Relaxed structures from a DFT study of Ru on Zr's site in ZrO2 (P21/c)

They can include metastable forms and reference structures, such as a clean host or a free molecule. Learned potentials proposed many of the starting structures, and made any amorphous part.

A periodic cell (O96RuZr47, charge -3, net moment 1 μB), relaxed in HSE06:
144
Lattice="-4.2917 -10.4497 -5.2508 4.2917 -10.4497 5.2508 -11.1685 5.2249 5.2802" pbc="T T T"
Zr -3.404 -10.243 -3.75
O -4.98 -9.115 -2.692
O -4.516 -11.773 -2.462
O -4.483 -6.582 -2.521
O -2.622 -14.777 -1.831
O -7.797 -9.567 -1.802
O -2.622 -9.558 -1.844
O -2.644 -4.383 -1.837
Zr -6.067 -10.668 -1.506
Zr -6.044 -5.445 -1.539
Zr -3.818 -13.277 -1.109
Zr -8.97 -8.054 -1.089
Zr -3.813 -8.07 -1.096
O -2.077 -17.425 -0.829
O -7.261 -12.182 -0.796
O -2.105 -12.155 -0.803
O -7.246 -6.955 -0.795
O -2.097 -6.966 -0.824
O -12.399 -6.947 -0.8
O -0.242 -9.159 -0.184
O -5.378 -14.403 -0.139
O -0.234 -14.404 -0.145
O -10.524 -9.184 -0.122
O -5.395 -9.183 -0.09
O -10.507 -3.963 -0.135
O -5.382 -3.956 -0.124
O -0.233 -3.972 -0.138
O -0.152 -19.531 0.029
O -4.938 -11.721 0.14
O -10.074 -6.49 0.125
O -4.922 -6.495 0.113
O -3.051 -13.945 0.79
O -8.225 -8.702 0.849
O -3.059 -8.736 0.794
O -13.272 -3.572 0.792
O -8.213 -3.468 0.823
O -3.054 -3.498 0.797
Zr -1.322 -2.337 1.048
Zr -1.304 -18.11 1.081
Zr -6.507 -12.861 1.097
Zr -1.312 -12.826 1.077
Zr -11.659 -7.609 1.098
Zr -6.498 -7.597 1.126
Zr -1.306 -7.649 1.089
Zr -11.646 -2.402 1.093
Zr -6.475 -2.386 1.096
Zr -4.224 -15.456 1.516
Zr 0.904 -15.444 1.5
Zr -9.408 -10.247 1.542
Zr -4.252 -10.231 1.54
Zr -9.394 -4.998 1.525
Zr -4.246 -4.999 1.522
Zr 0.912 -4.986 1.504
Zr -4.241 0.231 1.519
Zr 1.136 -10.296 1.56
O -2.516 -16.544 1.82
O -2.54 -11.354 1.823
O -7.673 -11.333 1.819
O -2.519 -6.122 1.81
O -7.653 -6.038 1.793
O -7.679 -0.877 1.826
O -2.535 -0.87 1.833
O -12.806 -6.117 1.856
O -5.798 -14.334 2.492
O -0.659 -14.339 2.479
O -10.957 -9.088 2.51
O -5.821 -9.11 2.522
O -0.708 -9.1 2.487
O -10.948 -3.879 2.496
O -5.811 -3.878 2.512
O -0.644 -3.866 2.485
O -5.813 1.353 2.501
O -0.192 -11.809 2.708
O -5.35 -6.569 2.732
O -0.184 -6.569 2.73
O -5.359 -1.34 2.747
O -5.349 -17.02 2.751
O -10.518 -11.797 2.763
O -5.365 -11.802 2.76
O -10.48 -6.56 2.752
O -10.51 -1.347 2.762
O -8.642 -14.794 3.409
O -3.479 -14.789 3.434
O -3.485 -9.574 3.422
O -3.474 -4.34 3.415
O -8.644 0.908 3.43
O -8.712 -9.689 3.482
O 1.551 -9.66 3.479
O -8.673 -4.371 3.483
Zr -6.934 -15.898 3.712
Zr -12.071 -10.675 3.747
Zr -6.943 -10.698 3.747
Zr -1.731 -10.656 3.688
Zr -1.755 -5.455 3.7
Zr -12.058 -5.435 3.744
Zr -12.076 -0.22 3.736
Zr -6.939 -0.211 3.725
Zr -6.983 -5.486 3.797
Zr 0.537 -13.264 4.142
Zr -9.814 -8.054 4.131
Zr -4.685 -8.055 4.144
Zr 0.493 -8.104 4.122
Zr -9.88 -13.351 4.184
Zr -4.66 -13.274 4.154
O -7.955 -7.239 4.168
Zr -4.687 -2.853 4.153
Zr -9.848 -2.821 4.177
Zr -9.901 2.449 4.167
O -8.106 -12.218 4.448
O -2.945 -12.171 4.448
O 2.229 -12.24 4.419
O -2.944 -6.962 4.429
O -8.104 -1.731 4.443
O -1.097 -9.181 5.128
O -6.24 -3.95 5.131
O -6.236 -9.204 5.155
O -5.718 -6.512 5.323
O -10.93 -11.686 5.386
O -5.782 -11.722 5.381
O -0.624 -11.709 5.363
O -10.926 -6.509 5.364
O -0.634 -6.482 5.366
O -10.947 -1.251 5.379
O -5.786 -1.266 5.382
O -10.799 3.833 5.543
O -3.912 -8.724 6.044
O -3.918 -3.517 6.044
O -9.038 1.695 6.048
O 1.214 -8.692 6.076
O -9.11 -8.636 6.097
O -9.169 -3.326 6.143
O -8.226 -5.798 6.159
Zr -7.338 -7.605 6.311
Zr -2.201 -7.605 6.341
Zr -7.361 -2.382 6.378
Zr -5.113 -10.212 6.802
Zr -5.177 -5.019 6.797
O -8.537 -11.327 7.059
O -3.384 -6.106 7.067
O -8.518 -0.837 7.087
O -6.68 -3.841 7.741
O -6.697 -9.129 7.78
O -6.158 -6.617 7.918
Ru -8 -5.619 8.416

A periodic cell (O96RuZr47, charge -4), relaxed in HSE06:
144
Lattice="-4.2917 -10.4497 -5.2508 4.2917 -10.4497 5.2508 -11.1685 5.2249 5.2802" pbc="T T T"
Zr -3.393 -10.2 -3.735
O -4.965 -9.115 -2.687
O -4.489 -11.76 -2.486
O -4.496 -6.589 -2.498
O -2.603 -14.732 -1.851
O -7.768 -9.541 -1.823
O -2.591 -9.516 -1.848
O -2.617 -4.339 -1.836
Zr -6.058 -10.686 -1.515
Zr -6.062 -5.455 -1.538
Zr -3.836 -13.272 -1.132
Zr -8.967 -8.071 -1.091
Zr -3.818 -8.069 -1.088
O -2.131 -12.129 -0.777
O -12.379 -6.941 -0.77
O -7.258 -6.935 -0.772
O -2.116 -6.944 -0.769
O -2.116 -17.324 -0.741
O -7.279 -12.141 -0.744
O -5.384 -14.377 -0.13
O -0.234 -14.37 -0.132
O -10.517 -9.192 -0.111
O -5.388 -9.176 -0.091
O -0.212 -9.18 -0.123
O -0.222 -4.058 -0.081
O -10.512 -3.973 -0.113
O -5.396 -3.956 -0.131
O -0.129 -19.485 0.039
O -4.938 -11.714 0.141
O -4.925 -6.497 0.123
O -10.06 -6.511 0.158
O -3.022 -3.598 0.745
O -3.049 -13.963 0.774
O -3.059 -8.753 0.793
O -8.189 -8.746 0.801
O -13.238 -3.597 0.782
O -8.197 -3.539 0.789
Zr -1.354 -2.315 0.914
Zr -1.302 -18.094 1.084
Zr -6.504 -12.839 1.114
Zr -1.34 -12.823 1.096
Zr -11.672 -7.613 1.115
Zr -6.489 -7.621 1.111
Zr -1.331 -7.635 1.109
Zr -11.642 -2.403 1.121
Zr -6.504 -2.401 1.119
Zr -4.23 -15.444 1.526
Zr 0.917 -15.447 1.521
Zr -4.262 -10.227 1.548
Zr -9.4 -5.016 1.543
Zr -4.234 -5.006 1.516
Zr 0.897 -4.991 1.526
Zr -4.215 0.207 1.518
Zr -9.411 -10.221 1.561
Zr 0.986 -10.203 1.621
O -2.538 -16.561 1.857
O -7.703 -11.352 1.871
O -2.584 -11.368 1.851
O -7.696 -6.152 1.863
O -2.544 -6.151 1.852
O -12.832 -6.14 1.887
O -7.693 -0.929 1.853
O -2.566 -0.93 1.936
O -5.78 -14.319 2.506
O -0.665 -14.347 2.476
O -10.952 -9.077 2.524
O -5.824 -9.101 2.521
O -0.764 -9.123 2.489
O -10.948 -3.904 2.526
O -5.796 -3.891 2.491
O -0.655 -3.88 2.511
O -5.796 1.336 2.5
O -5.355 -6.577 2.74
O -0.207 -6.567 2.749
O -5.325 -17.028 2.777
O -5.376 -11.784 2.773
O -0.265 -11.8 2.755
O -10.505 -11.707 2.809
O -10.494 -6.553 2.789
O -10.505 -1.387 2.776
O -5.365 -1.35 2.781
O 1.611 -9.376 3.313
O -8.57 -14.758 3.422
O -3.467 -14.768 3.424
O -3.506 -9.56 3.433
O -8.609 -9.512 3.425
O -8.604 -4.313 3.402
O -3.471 -4.318 3.404
O -8.612 0.887 3.396
Zr -6.926 -15.915 3.738
Zr -1.784 -10.664 3.736
Zr -1.758 -5.431 3.72
Zr -6.939 -0.217 3.739
Zr -12.073 -10.655 3.77
Zr -6.937 -10.676 3.764
Zr -12.062 -5.451 3.766
Zr -6.918 -5.469 3.752
Zr -12.061 -0.246 3.757
Zr 0.496 -8.068 4.143
Zr -9.858 -13.334 4.172
Zr -4.682 -13.29 4.16
Zr 0.468 -13.288 4.156
Zr -9.812 -8.036 4.204
Zr -4.689 -8.045 4.178
Zr -9.816 -2.857 4.178
Zr -4.672 -2.839 4.162
Zr -9.902 2.418 4.159
O -3.003 -12.164 4.469
O -8.135 -12.143 4.501
O -8.146 -6.892 4.535
O -2.959 -6.942 4.455
O -8.119 -1.702 4.477
O 1.779 -11.905 4.696
O -6.214 -9.201 5.147
O -1.077 -9.179 5.127
O -6.225 -3.957 5.102
O -5.781 -6.49 5.327
O -10.933 -11.663 5.404
O -5.785 -11.741 5.395
O -0.733 -11.715 5.414
O -10.957 -6.503 5.406
O -0.657 -6.448 5.393
O -10.925 -1.318 5.41
O -5.784 -1.273 5.415
O -10.797 3.901 5.479
O -9.039 -8.802 6.049
O -3.886 -8.733 6.046
O -8.997 -3.56 6.008
O -3.869 -3.52 6.018
O 1.245 -8.728 6.064
O -9.026 1.665 6.054
Zr -2.186 -7.6 6.357
Zr -7.34 -2.378 6.394
Zr -7.331 -7.62 6.499
Zr -5.091 -10.227 6.792
Zr -5.122 -4.994 6.799
O -8.573 -11.406 7.138
O -3.31 -6.075 7.064
O -8.565 -0.923 7.145
O -8.627 -6.245 7.17
O -6.493 -3.718 7.686
O -6.666 -9.25 7.762
O -5.884 -6.63 7.839
Ru -7.657 -6.473 8.964
